Relaxed surfaces of ZrTi2O6 (P1)

Miller indices refer to the conventional cell with roughly a = 4.7 Å, b = 5.7 Å, c = 15.2 Å, alpha = 90.0°, beta = 89.1°, gamma = 89.9°. A slab's termination, or an adsorbate's site, needn't be the most stable one. Unless it was free, the lattice is the bulk crystal's, which may come from another functional.

A (010) slab with H2O added as an adsorbate (H2O97Ti32Zr16), relaxed in r2SCAN with the first 48 atoms held:
147
Lattice="9.4428 0 0 -0.313 14.9983 0 0 0 24.9541" pbc="T T F"
O 3.43 0.98 6.222
O 8.152 0.981 6.222
O 1.071 4.029 6.235
O 5.791 4.028 6.235
O 3.419 6.136 6.262
O 8.141 6.135 6.263
O 1.025 8.954 6.28
O 5.746 8.953 6.28
O 3.342 11.119 6.323
O 8.063 11.118 6.323
O 0.906 13.862 6.314
O 5.628 13.862 6.314
Ti -0.142 7.541 6.812
Ti 4.58 7.542 6.813
Zr 4.604 2.484 6.922
Zr 9.327 2.485 6.921
Ti -0.23 12.481 6.929
Ti 4.492 12.481 6.929
Ti 2.22 5.062 7.228
Ti 6.94 5.061 7.229
Ti 2.165 10.021 7.311
Ti 6.888 10.021 7.312
Ti 2.052 14.94 7.312
Ti 6.774 14.942 7.312
O 1.099 6.589 7.739
O 5.82 6.588 7.739
O 3.161 3.474 7.772
O 7.882 3.474 7.771
O 3.365 8.464 7.775
O 8.087 8.464 7.775
O 1.039 11.556 7.832
O 5.761 11.556 7.831
O 1.219 1.432 7.887
O 5.941 1.432 7.886
O 3.314 13.505 7.875
O 8.036 13.504 7.876
O 3.414 1.052 8.937
O 8.136 1.052 8.937
O 1.015 4.086 8.998
O 5.737 4.086 8.998
O 3.28 5.744 9.005
O 8.001 5.744 9.005
O 1.211 9.185 8.968
O 5.933 9.185 8.968
O 3.183 10.921 9.004
O 7.905 10.921 9.004
O 1.199 14.078 9.037
O 5.92 14.078 9.037
Ti 2.273 2.554 9.416
Ti 6.997 2.556 9.416
Zr 2.217 7.443 9.49
Zr 6.942 7.442 9.487
Ti 2.2 12.513 9.47
Ti 6.926 12.515 9.467
Zr 0.043 0.033 10.05
Zr 4.766 0.033 10.043
Ti 4.566 4.955 10.123
Ti 9.287 4.952 10.124
Zr 4.595 10.084 10.146
Zr -0.129 10.082 10.151
O 3.485 3.371 10.54
O 8.203 3.372 10.545
O 1.088 1.748 10.617
O 5.805 1.751 10.611
O 0.76 6.598 10.56
O 5.485 6.602 10.56
O 0.968 11.755 10.646
O 5.686 11.761 10.631
O 3.443 13.272 10.601
O 8.167 13.271 10.603
O 3.549 8.397 10.653
O 8.266 8.395 10.663
O 3.597 0.811 11.748
O 8.321 0.82 11.744
O 0.876 4.252 11.741
O 5.599 4.262 11.749
O 3.355 5.954 11.755
O 8.073 5.966 11.763
O 0.889 14.121 11.816
O 5.602 14.139 11.81
O 0.996 9.102 11.861
O 5.71 9.112 11.881
O 3.483 10.91 11.912
O 8.203 10.907 11.916
Ti 4.514 7.532 12.207
Ti 9.227 7.536 12.215
Ti -0.148 12.512 12.281
Ti 4.58 12.528 12.265
Zr 4.632 2.532 12.375
Zr 9.354 2.53 12.393
Ti 2.159 5.076 12.812
Ti 6.876 5.097 12.829
Ti 2.12 14.941 12.902
Ti 6.84 14.952 12.9
Ti 2.218 10.012 12.955
Ti 6.902 10.046 12.983
O 3.088 3.484 13.258
O 7.819 3.51 13.274
O 1.011 6.6 13.311
O 5.741 6.63 13.325
O 3.314 8.393 13.347
O 5.808 11.619 13.312
O 8.045 8.42 13.382
O 1.08 11.584 13.366
O 3.447 13.53 13.404
O 8.178 13.551 13.381
O 1.171 1.305 13.463
O 5.893 1.328 13.456
O 0.905 3.838 14.346
O 3.43 1.153 14.393
O 8.154 1.171 14.379
O 5.628 3.862 14.359
O 3.221 5.821 14.458
O 7.927 5.848 14.469
O 7.96 11.005 14.529
O 1.265 13.985 14.522
O 5.988 14.015 14.505
O 1.169 9.122 14.554
O 5.875 9.173 14.637
O 3.257 10.962 14.556
Ti 2.24 2.536 15.013
Ti 6.946 2.53 15.006
Zr 2.139 7.407 15.123
Zr 6.876 7.472 15.138
Ti 2.252 12.515 15.108
Ti 6.986 12.55 15.133
Zr 4.817 0.049 15.266
Zr 0.103 0.068 15.263
Ti 9.196 4.861 15.342
Ti 4.502 4.885 15.371
Zr -0.153 10.09 15.595
Zr 4.511 10.102 15.763
O 8.053 3.569 16.05
O 1.217 1.506 16.122
O 5.922 1.49 16.114
O 3.351 3.579 16.05
O 0.816 6.13 16.092
O 5.561 6.176 16.1
O 3.412 13.521 16.125
O 8.159 13.565 16.109
O 3.383 8.497 16.243
O 5.886 11.627 16.207
O 8.168 8.58 16.257
O 1.167 11.542 16.257
H 2.61 11.133 17.508
H 3.852 12.043 17.545
O 3.583 11.107 17.612

A (010) slab with H2O added as an adsorbate (H2O97Ti32Zr16), relaxed in r2SCAN with the first 48 atoms held:
147
Lattice="9.4428 0 0 -0.313 14.9983 0 0 0 24.9541" pbc="T T F"
O 3.431 8.594 6.223
O 8.153 8.595 6.222
O 5.943 1.549 6.301
O 1.221 1.55 6.3
O 0.872 6.256 6.326
O 5.593 6.256 6.326
O 1.09 11.61 6.262
O 5.811 11.609 6.263
O 3.349 13.548 6.324
O 8.069 13.55 6.324
O 3.402 3.571 6.373
O 8.125 3.571 6.374
Zr -0.15 10.116 6.868
Zr 4.57 10.116 6.868
Zr 0.071 0.083 7.045
Zr 4.792 0.081 7.045
Ti 4.541 4.921 7.003
Ti 9.262 4.92 7.003
Zr 2.198 7.46 7.349
Zr 6.921 7.461 7.349
Ti 2.264 2.568 7.424
Ti 6.983 2.567 7.424
Ti 2.214 12.552 7.359
Ti 6.936 12.553 7.358
O 3.272 5.835 7.949
O 7.994 5.835 7.949
O 1.181 9.151 7.919
O 5.902 9.151 7.919
O 3.201 10.989 7.918
O 7.923 10.989 7.918
O 1.175 14.049 7.907
O 5.897 14.049 7.907
O 3.423 1.104 8.002
O 8.144 1.104 8.001
O 1.006 3.983 7.995
O 5.726 3.983 7.996
O 1.224 1.48 9.021
O 5.945 1.48 9.021
O 3.353 8.398 9.15
O 8.075 8.398 9.15
O 1.074 11.647 9.143
O 5.795 11.647 9.143
O 3.318 13.452 9.079
O 8.04 13.452 9.079
O 3.103 3.435 9.163
O 7.824 3.435 9.163
O 1.094 6.643 9.183
O 5.815 6.643 9.183
Ti 2.175 10.084 9.523
Ti 6.944 10.067 9.531
Ti 2.046 14.969 9.517
Ti 6.787 14.971 9.516
Ti 2.172 5.051 9.607
Ti 6.924 5.074 9.614
Zr 4.63 2.539 10.108
Zr 9.302 2.479 10.131
Ti 4.51 12.524 10.167
Ti -0.204 12.552 10.213
Ti 4.538 7.538 10.266
Ti -0.143 7.57 10.275
O 3.56 0.821 10.645
O 3.488 10.879 10.571
O 8.202 10.901 10.583
O 0.833 14.163 10.65
O 5.532 14.164 10.595
O 8.237 0.792 10.74
O 0.885 4.237 10.678
O 5.658 4.25 10.706
O 3.4 5.928 10.697
O 8.137 5.96 10.701
O 1.025 9.14 10.658
O 5.768 9.111 10.665
O 0.95 1.708 11.83
O 3.44 3.392 11.836
O 8.334 8.425 11.818
O 0.969 11.688 11.796
O 5.662 11.792 11.803
O 3.383 13.258 11.794
O 8.131 13.328 11.799
O 5.737 1.761 11.888
O 8.121 3.469 11.904
O 0.852 6.598 11.93
O 5.536 6.564 11.93
O 3.601 8.385 11.852
Zr 4.678 0.009 12.331
Ti 4.535 4.974 12.301
Ti 9.265 5.005 12.28
Zr 4.649 10.079 12.339
Zr 9.382 0.042 12.548
Zr -0.056 10.039 12.461
Ti 2.233 2.53 12.918
Ti 6.856 12.638 12.936
Zr 2.343 7.361 13.045
Zr 6.96 7.502 12.957
Ti 2.173 12.469 12.961
Ti 6.885 2.682 13.062
O 3.256 0.975 13.351
O 0.973 4.073 13.417
O 7.965 11.14 13.384
O 5.841 14.17 13.408
O 3.411 5.72 13.514
O 8.156 5.926 13.521
O 3.277 10.997 13.488
O 0.966 13.82 13.513
O 8.077 1.277 13.606
O 5.506 3.985 13.596
O 1.23 8.977 13.645
O 5.858 9.098 13.618
O 1.102 1.307 14.426
O 8.015 13.804 14.422
O 2.995 3.295 14.498
O 8.253 8.794 14.536
O 1.11 11.484 14.508
O 5.857 11.686 14.528
O 3.325 13.606 14.462
O 7.838 3.638 14.601
O 5.851 1.598 14.708
O 1.358 6.538 14.846
O 6.079 6.761 14.794
O 3.478 8.588 14.767
Ti 2.539 0.176 15.098
Ti 7.259 10.422 15.119
Ti 6.895 0.045 15.164
Ti 1.928 4.732 15.158
Ti 2.299 10.082 15.189
Ti 0.019 12.871 15.199
Zr 9.088 2.308 15.357
Ti 7.257 5.365 15.359
Ti 0.102 7.81 15.446
Ti 4.49 12.546 15.402
Zr 4.7 3.068 15.512
Ti 5.097 8.17 15.569
O 8.316 11.541 16.017
O 3.498 1.258 16.081
O 0.756 3.829 16.14
O 3.414 11.212 16.144
O 5.516 13.886 16.141
O 1.043 14.011 16.113
O 8.435 6.511 16.224
O 8.004 0.94 16.299
O 6.1 4.362 16.325
O 1.118 9.079 16.262
O 6.128 9.47 16.253
O 3.43 4.76 16.368
H 3.849 5.575 16.722
O 4.499 7.252 17.054
H 4.886 7.348 17.928

A (010) slab with NH3 added as an adsorbate (H3NO96Ti32Zr16), relaxed in r2SCAN with the first 48 atoms held:
148
Lattice="9.4428 0 0 -0.313 14.9983 0 0 0 24.9541" pbc="T T F"
O 3.431 8.594 6.223
O 8.153 8.595 6.222
O 5.943 1.549 6.301
O 1.221 1.55 6.3
O 0.872 6.256 6.326
O 5.593 6.256 6.326
O 1.09 11.61 6.262
O 5.811 11.609 6.263
O 3.349 13.548 6.324
O 8.069 13.55 6.324
O 3.402 3.571 6.373
O 8.125 3.571 6.374
Zr -0.15 10.116 6.868
Zr 4.57 10.116 6.868
Zr 0.071 0.083 7.045
Zr 4.792 0.081 7.045
Ti 4.541 4.921 7.003
Ti 9.262 4.92 7.003
Zr 2.198 7.46 7.349
Zr 6.921 7.461 7.349
Ti 2.264 2.568 7.424
Ti 6.983 2.567 7.424
Ti 2.214 12.552 7.359
Ti 6.936 12.553 7.358
O 3.272 5.835 7.949
O 7.994 5.835 7.949
O 1.181 9.151 7.919
O 5.902 9.151 7.919
O 3.201 10.989 7.918
O 7.923 10.989 7.918
O 1.175 14.049 7.907
O 5.897 14.049 7.907
O 3.423 1.104 8.002
O 8.144 1.104 8.001
O 1.006 3.983 7.995
O 5.726 3.983 7.996
O 1.224 1.48 9.021
O 5.945 1.48 9.021
O 3.353 8.398 9.15
O 8.075 8.398 9.15
O 1.074 11.647 9.143
O 5.795 11.647 9.143
O 3.318 13.452 9.079
O 8.04 13.452 9.079
O 3.103 3.435 9.163
O 7.824 3.435 9.163
O 1.094 6.643 9.183
O 5.815 6.643 9.183
Ti 2.17 10.085 9.524
Ti 6.943 10.069 9.53
Ti 2.045 14.969 9.517
Ti 6.789 14.972 9.516
Ti 2.172 5.051 9.607
Ti 6.926 5.075 9.612
Zr 4.631 2.541 10.107
Zr 9.302 2.48 10.131
Ti 4.51 12.527 10.167
Ti -0.207 12.551 10.217
Ti 4.537 7.539 10.265
Ti -0.145 7.567 10.275
O 3.56 0.823 10.644
O 3.488 10.881 10.568
O 8.202 10.901 10.586
O 0.834 14.162 10.65
O 5.53 14.167 10.594
O 8.237 0.794 10.74
O 0.886 4.237 10.679
O 5.658 4.253 10.705
O 3.401 5.93 10.697
O 8.14 5.958 10.697
O 1.024 9.14 10.663
O 5.766 9.114 10.66
O 0.951 1.708 11.829
O 3.444 3.391 11.835
O 8.33 8.422 11.82
O 0.966 11.684 11.802
O 5.663 11.8 11.805
O 3.383 13.256 11.796
O 8.13 13.332 11.798
O 5.739 1.765 11.891
O 8.121 3.471 11.904
O 0.851 6.596 11.928
O 5.539 6.568 11.936
O 3.602 8.385 11.853
Zr 4.679 0.01 12.325
Ti 4.54 4.976 12.3
Ti 9.264 5.001 12.282
Zr 4.649 10.087 12.328
Zr 9.381 0.043 12.55
Zr -0.063 10.035 12.469
Ti 2.237 2.528 12.915
Ti 6.856 12.646 12.942
Zr 2.341 7.359 13.037
Zr 6.956 7.512 12.966
Ti 2.172 12.467 12.965
Ti 6.883 2.687 13.066
O 3.257 0.969 13.35
O 0.974 4.07 13.414
O 7.972 11.157 13.388
O 5.84 14.182 13.412
O 3.408 5.718 13.509
O 8.155 5.933 13.52
O 3.271 10.985 13.487
O 0.967 13.818 13.512
O 8.077 1.283 13.608
O 5.513 3.998 13.599
O 5.867 9.121 13.605
O 1.223 8.966 13.657
O 1.105 1.306 14.425
O 8.017 13.816 14.42
O 3.005 3.291 14.49
O 8.261 8.814 14.532
O 1.116 11.488 14.517
O 5.861 11.705 14.535
O 3.326 13.601 14.47
O 7.847 3.648 14.602
O 5.857 1.618 14.719
O 1.373 6.543 14.849
O 6.089 6.781 14.821
O 3.486 8.595 14.777
Ti 2.545 0.183 15.102
Ti 7.259 10.43 15.127
Ti 6.9 0.065 15.164
Ti 1.944 4.734 15.155
Ti 2.311 10.102 15.193
Ti 0.017 12.878 15.202
Zr 9.1 2.32 15.356
Ti 7.276 5.374 15.359
Ti 0.122 7.828 15.432
Ti 4.502 12.565 15.416
Zr 4.702 3.091 15.521
Ti 5.088 8.18 15.57
O 8.322 11.557 16.024
O 3.5 1.265 16.086
O 0.769 3.83 16.142
O 5.52 13.906 16.148
O 1.045 14.017 16.115
O 8.457 6.527 16.213
O 3.424 11.215 16.151
O 8.012 0.952 16.3
O 6.109 4.386 16.325
O 3.433 4.788 16.346
O 1.149 9.072 16.278
O 6.143 9.483 16.253
H 3.85 5.654 16.657
N 4.339 7.259 17.117
H 3.44 7.604 17.443
H 4.928 7.116 17.932

A (010) slab with NH3 added as an adsorbate (H3NO96Ti32Zr16), relaxed in r2SCAN with the first 48 atoms held:
148
Lattice="9.4428 0 0 -0.313 14.9983 0 0 0 24.9541" pbc="T T F"
O 3.431 8.594 6.223
O 8.153 8.595 6.222
O 5.943 1.549 6.301
O 1.221 1.55 6.3
O 0.872 6.256 6.326
O 5.593 6.256 6.326
O 1.09 11.61 6.262
O 5.811 11.609 6.263
O 3.349 13.548 6.324
O 8.069 13.55 6.324
O 3.402 3.571 6.373
O 8.125 3.571 6.374
Zr -0.15 10.116 6.868
Zr 4.57 10.116 6.868
Zr 0.071 0.083 7.045
Zr 4.792 0.081 7.045
Ti 4.541 4.921 7.003
Ti 9.262 4.92 7.003
Zr 2.198 7.46 7.349
Zr 6.921 7.461 7.349
Ti 2.264 2.568 7.424
Ti 6.983 2.567 7.424
Ti 2.214 12.552 7.359
Ti 6.936 12.553 7.358
O 3.272 5.835 7.949
O 7.994 5.835 7.949
O 1.181 9.151 7.919
O 5.902 9.151 7.919
O 3.201 10.989 7.918
O 7.923 10.989 7.918
O 1.175 14.049 7.907
O 5.897 14.049 7.907
O 3.423 1.104 8.002
O 8.144 1.104 8.001
O 1.006 3.983 7.995
O 5.726 3.983 7.996
O 1.224 1.48 9.021
O 5.945 1.48 9.021
O 3.353 8.398 9.15
O 8.075 8.398 9.15
O 1.074 11.647 9.143
O 5.795 11.647 9.143
O 3.318 13.452 9.079
O 8.04 13.452 9.079
O 3.103 3.435 9.163
O 7.824 3.435 9.163
O 1.094 6.643 9.183
O 5.815 6.643 9.183
Ti 2.198 10.086 9.512
Ti 6.902 10.092 9.527
Ti 2.059 14.975 9.525
Ti 6.784 14.974 9.521
Ti 2.172 5.055 9.604
Ti 6.889 5.054 9.611
Zr 4.606 2.506 10.117
Zr 9.321 2.503 10.13
Ti -0.196 12.562 10.195
Ti 4.506 12.557 10.204
Ti 4.54 7.535 10.274
Ti 9.275 7.568 10.257
O 1.014 9.132 10.606
O 5.738 9.113 10.643
O 3.476 10.891 10.594
O 8.212 10.902 10.565
O 0.831 14.181 10.642
O 5.546 14.164 10.607
O 3.555 0.801 10.693
O 8.262 0.8 10.725
O 5.634 4.231 10.694
O 0.89 4.252 10.691
O 3.41 5.907 10.684
O 8.139 5.934 10.704
O 5.756 1.729 11.818
O 8.318 8.384 11.816
O 1.006 11.731 11.799
O 5.697 11.721 11.782
O 3.42 13.306 11.804
O 8.156 13.294 11.779
O 0.988 1.727 11.863
O 3.379 3.404 11.893
O 8.131 3.459 11.883
O 5.532 6.559 11.923
O 3.58 8.366 11.855
O 0.839 6.616 11.984
Ti 4.485 4.99 12.308
Ti 9.222 5.074 12.252
Zr -0.046 10.043 12.324
Zr 4.699 0.053 12.449
Zr 4.632 10.051 12.368
Zr 9.384 0.013 12.496
Ti 6.908 12.512 12.913
Ti 2.167 2.582 13.004
Ti 6.912 2.647 12.978
Zr 6.947 7.468 12.997
Ti 2.189 12.53 12.978
Zr 2.325 7.431 13.127
O 8.059 11.069 13.406
O 5.854 14.009 13.355
O 3.302 1.134 13.457
O 5.474 3.89 13.513
O 0.895 4.083 13.466
O 3.392 5.77 13.516
O 8.058 5.797 13.535
O 1.321 9.192 13.53
O 1.017 13.916 13.5
O 8.135 1.272 13.553
O 5.924 9.12 13.564
O 3.456 11.192 13.583
O 5.783 1.299 14.44
O 3.321 13.679 14.436
O 8.029 13.731 14.399
O 1.13 1.376 14.52
O 5.943 11.608 14.53
O 8.261 8.606 14.589
O 1.203 11.577 14.56
O 2.949 3.477 14.742
O 7.646 3.504 14.681
O 3.422 8.59 14.732
O 1.166 6.563 14.846
O 5.981 6.695 14.794
Ti 2.497 0.142 15.137
Ti 6.519 14.798 15.125
Ti 1.641 4.709 15.189
Ti 2.211 9.992 15.208
Ti 7.268 10.353 15.156
Ti 4.394 12.352 15.243
Zr 4.708 2.739 15.32
Ti 0.007 12.81 15.253
Zr 8.954 2.173 15.373
Ti 6.996 5.238 15.373
Ti -0.099 7.649 15.652
Ti 5.03 8.111 15.728
O 3.535 1.196 16.138
O 8.373 11.515 16.055
O 5.449 13.703 16.063
O 1.021 14.034 16.14
O 0.553 3.765 16.187
O 3.408 11.125 16.155
O 7.84 0.829 16.277
O 5.721 4.209 16.265
O 8.224 6.28 16.308
O 1.04 9.002 16.253
O 6.243 9.448 16.289
N 2.689 5.334 17.008
H 3.386 6.115 16.981
O 4.456 7.376 17.085
H 3.156 4.563 17.476
H 1.964 5.628 17.658

A (010) slab with NH3 added as an adsorbate (H3NO96Ti32Zr16), relaxed in r2SCAN with the first 48 atoms held:
148
Lattice="9.4428 0 0 -0.313 14.9983 0 0 0 24.9541" pbc="T T F"
O 3.43 0.98 6.222
O 8.152 0.981 6.222
O 1.071 4.029 6.235
O 5.791 4.028 6.235
O 3.419 6.136 6.262
O 8.141 6.135 6.263
O 1.025 8.954 6.28
O 5.746 8.953 6.28
O 3.342 11.119 6.323
O 8.063 11.118 6.323
O 0.906 13.862 6.314
O 5.628 13.862 6.314
Ti -0.142 7.541 6.812
Ti 4.58 7.542 6.813
Zr 4.604 2.484 6.922
Zr 9.327 2.485 6.921
Ti -0.23 12.481 6.929
Ti 4.492 12.481 6.929
Ti 2.22 5.062 7.228
Ti 6.94 5.061 7.229
Ti 2.165 10.021 7.311
Ti 6.888 10.021 7.312
Ti 2.052 14.94 7.312
Ti 6.774 14.942 7.312
O 1.099 6.589 7.739
O 5.82 6.588 7.739
O 3.161 3.474 7.772
O 7.882 3.474 7.771
O 3.365 8.464 7.775
O 8.087 8.464 7.775
O 1.039 11.556 7.832
O 5.761 11.556 7.831
O 1.219 1.432 7.887
O 5.941 1.432 7.886
O 3.314 13.505 7.875
O 8.036 13.504 7.876
O 3.414 1.052 8.937
O 8.136 1.052 8.937
O 1.015 4.086 8.998
O 5.737 4.086 8.998
O 3.28 5.744 9.005
O 8.001 5.744 9.005
O 1.211 9.185 8.968
O 5.933 9.185 8.968
O 3.183 10.921 9.004
O 7.905 10.921 9.004
O 1.199 14.078 9.037
O 5.92 14.078 9.037
Ti 2.275 2.556 9.416
Ti 6.994 2.553 9.416
Zr 2.221 7.442 9.487
Zr 6.938 7.443 9.49
Ti 2.205 12.515 9.468
Ti 6.92 12.513 9.47
Zr 0.044 0.033 10.044
Zr 4.765 0.036 10.05
Ti 4.566 4.951 10.124
Ti 9.287 4.955 10.123
Zr -0.126 10.084 10.147
Zr 4.592 10.081 10.15
O 3.482 3.371 10.546
O 8.206 3.372 10.54
O 5.811 1.749 10.617
O 1.083 1.751 10.607
O 0.764 6.603 10.56
O 5.48 6.598 10.561
O 0.965 11.761 10.63
O 5.69 11.753 10.644
O 3.447 13.272 10.603
O 8.162 13.272 10.606
O 3.543 8.395 10.666
O 8.269 8.397 10.653
O 3.604 0.82 11.742
O 8.318 0.813 11.747
O 0.878 4.263 11.747
O 5.596 4.251 11.74
O 3.351 5.969 11.764
O 8.076 5.953 11.753
O 0.883 14.138 11.805
O 5.613 14.118 11.817
O 0.988 9.109 11.881
O 5.716 9.102 11.861
O 3.478 10.906 11.91
O 8.204 10.911 11.917
Ti 4.503 7.535 12.219
Ti 9.235 7.53 12.207
Ti -0.144 12.532 12.267
Ti 4.573 12.513 12.28
Zr 4.632 2.529 12.397
Zr 9.354 2.534 12.374
Ti 2.158 5.091 12.828
Ti 6.88 5.074 12.81
Ti 6.844 14.939 12.903
Ti 2.117 14.957 12.897
Ti 2.18 10.048 12.98
Ti 6.938 10.008 12.956
O 3.099 3.512 13.272
O 7.805 3.479 13.26
O 1.015 6.626 13.329
O 5.732 6.597 13.308
O 8.036 8.391 13.345
O 1.077 11.613 13.309
O 1.186 1.337 13.433
O 3.327 8.425 13.392
O 5.799 11.581 13.364
O 3.457 13.545 13.382
O 8.193 13.553 13.42
O 5.895 1.301 13.467
O 5.621 3.826 14.346
O 8.158 1.148 14.397
O 3.432 1.168 14.375
O 0.897 3.846 14.352
O 3.2 5.843 14.47
O 7.941 5.814 14.453
O 3.236 11.004 14.513
O 1.27 14.015 14.501
O 5.988 13.983 14.52
O 5.892 9.109 14.553
O 1.152 9.169 14.643
O 7.959 10.961 14.572
Ti 2.199 2.5 15.005
Ti 6.966 2.531 15.012
Zr 6.862 7.398 15.125
Zr 2.137 7.457 15.14
Ti 6.92 12.481 15.134
Ti 2.283 12.559 15.125
Zr 4.832 0.073 15.259
Ti 4.462 4.843 15.342
Zr -0.257 14.978 15.263
Ti 9.22 4.873 15.364
Zr 4.546 10.058 15.578
Zr -0.207 10.111 15.759
O 3.313 3.554 16.046
O 1.176 1.448 16.093
O 5.946 1.505 16.127
O 8.072 3.578 16.055
O 5.533 6.114 16.09
O 0.835 6.159 16.108
O 8.103 13.472 16.147
O 3.443 13.578 16.113
O 8.116 8.482 16.237
O 5.828 11.525 16.244
O 1.193 11.627 16.193
O 3.423 8.56 16.274
H 8.427 11.939 17.722
N 8.551 10.937 17.878
H 7.672 10.559 18.212
H -0.2 10.835 18.613

A (010) slab with NH3 added as an adsorbate (H3NO96Ti32Zr16), relaxed in r2SCAN with the first 48 atoms held:
148
Lattice="9.4428 0 0 -0.313 14.9983 0 0 0 24.9541" pbc="T T F"
O 3.43 0.98 6.222
O 8.152 0.981 6.222
O 1.071 4.029 6.235
O 5.791 4.028 6.235
O 3.419 6.136 6.262
O 8.141 6.135 6.263
O 1.025 8.954 6.28
O 5.746 8.953 6.28
O 3.342 11.119 6.323
O 8.063 11.118 6.323
O 0.906 13.862 6.314
O 5.628 13.862 6.314
Ti -0.142 7.541 6.812
Ti 4.58 7.542 6.813
Zr 4.604 2.484 6.922
Zr 9.327 2.485 6.921
Ti -0.23 12.481 6.929
Ti 4.492 12.481 6.929
Ti 2.22 5.062 7.228
Ti 6.94 5.061 7.229
Ti 2.165 10.021 7.311
Ti 6.888 10.021 7.312
Ti 2.052 14.94 7.312
Ti 6.774 14.942 7.312
O 1.099 6.589 7.739
O 5.82 6.588 7.739
O 3.161 3.474 7.772
O 7.882 3.474 7.771
O 3.365 8.464 7.775
O 8.087 8.464 7.775
O 1.039 11.556 7.832
O 5.761 11.556 7.831
O 1.219 1.432 7.887
O 5.941 1.432 7.886
O 3.314 13.505 7.875
O 8.036 13.504 7.876
O 3.414 1.052 8.937
O 8.136 1.052 8.937
O 1.015 4.086 8.998
O 5.737 4.086 8.998
O 3.28 5.744 9.005
O 8.001 5.744 9.005
O 1.211 9.185 8.968
O 5.933 9.185 8.968
O 3.183 10.921 9.004
O 7.905 10.921 9.004
O 1.199 14.078 9.037
O 5.92 14.078 9.037
Ti 2.276 2.545 9.427
Ti 6.993 2.549 9.426
Zr 2.202 7.442 9.496
Zr 6.943 7.447 9.504
Ti 2.218 12.524 9.46
Ti 6.948 12.529 9.463
Zr 4.777 0.049 10.065
Zr 0.061 0.062 10.058
Ti 4.555 4.924 10.126
Ti 9.283 4.919 10.124
Zr -0.118 10.09 10.129
Zr 4.614 10.098 10.13
O 1.093 1.77 10.629
O 5.8 1.769 10.611
O 3.469 3.37 10.586
O 8.186 3.37 10.583
O 0.737 6.571 10.551
O 5.471 6.569 10.561
O 3.561 8.406 10.617
O 0.994 11.758 10.626
O 3.457 13.277 10.608
O 8.184 13.288 10.595
O 8.259 8.423 10.652
O 5.73 11.754 10.662
O 1.064 9.062 11.739
O 3.589 0.829 11.764
O 8.339 0.809 11.76
O 0.857 4.242 11.769
O 5.575 4.273 11.786
O 3.287 5.99 11.797
O 7.989 6.034 11.81
O 5.791 9.043 11.765
O 0.901 14.125 11.793
O 5.638 14.101 11.78
O 3.524 10.924 11.877
O 8.251 10.955 11.877
Ti 4.555 7.547 12.119
Ti 9.273 7.524 12.195
Ti -0.115 12.524 12.235
Ti 4.615 12.501 12.236
Zr 4.599 2.579 12.435
Zr 9.324 2.553 12.457
Ti 2.077 5.162 12.869
Ti 6.842 5.153 12.887
Ti 7.038 9.938 12.922
Ti 2.197 10.007 12.87
Ti 2.148 14.908 12.909
Ti 6.852 14.917 12.902
O 5.9 1.288 13.345
O 0.846 6.528 13.31
O 3.448 8.459 13.305
O 1.107 11.569 13.286
O 3.093 3.597 13.434
O 7.84 3.628 13.37
O 5.558 6.569 13.399
O 8.301 8.574 13.405
O 5.684 11.448 13.425
O 8.206 13.501 13.419
O 3.544 13.557 13.377
O 1.154 1.236 13.468
O 1.288 9.031 14.338
O 6.044 9.078 14.344
O 3.399 1.026 14.436
O 8.084 1.086 14.368
O 0.73 3.597 14.358
O 5.46 3.588 14.357
O 1.287 13.883 14.512
O 6.006 13.914 14.491
O 2.876 5.864 14.628
O 3.113 10.838 14.566
O 7.961 10.913 14.564
O 7.59 5.805 14.659
Ti 6.609 2.169 15.028
Ti 2.118 2.38 15.019
Ti 7.19 12.552 15.131
Zr 0.109 -0.001 15.202
Ti 4.161 4.612 15.243
Zr 2.64 7.777 15.203
Zr 4.907 10.412 15.248
Ti 1.929 12.193 15.167
Zr 4.275 14.572 15.232
Ti 8.724 4.433 15.257
Zr 6.301 7.287 15.36
Zr 9.156 9.499 15.467
O 4.276 8.551 16.029
O 5.677 1.105 16.089
O 7.734 3.218 16.085
O 3.144 3.432 16.144
O 0.814 11.19 16.113
O 3.257 13.106 16.126
O 1.155 1.382 16.17
O 5.106 5.815 16.181
O 5.976 11.741 16.232
O 8.258 13.558 16.165
O 7.745 8.282 16.262
O 0.221 5.279 16.589
N 1.183 8.199 16.806
H 0.657 7.402 17.162
H 0.653 4.806 17.306
H 1.558 8.701 17.605
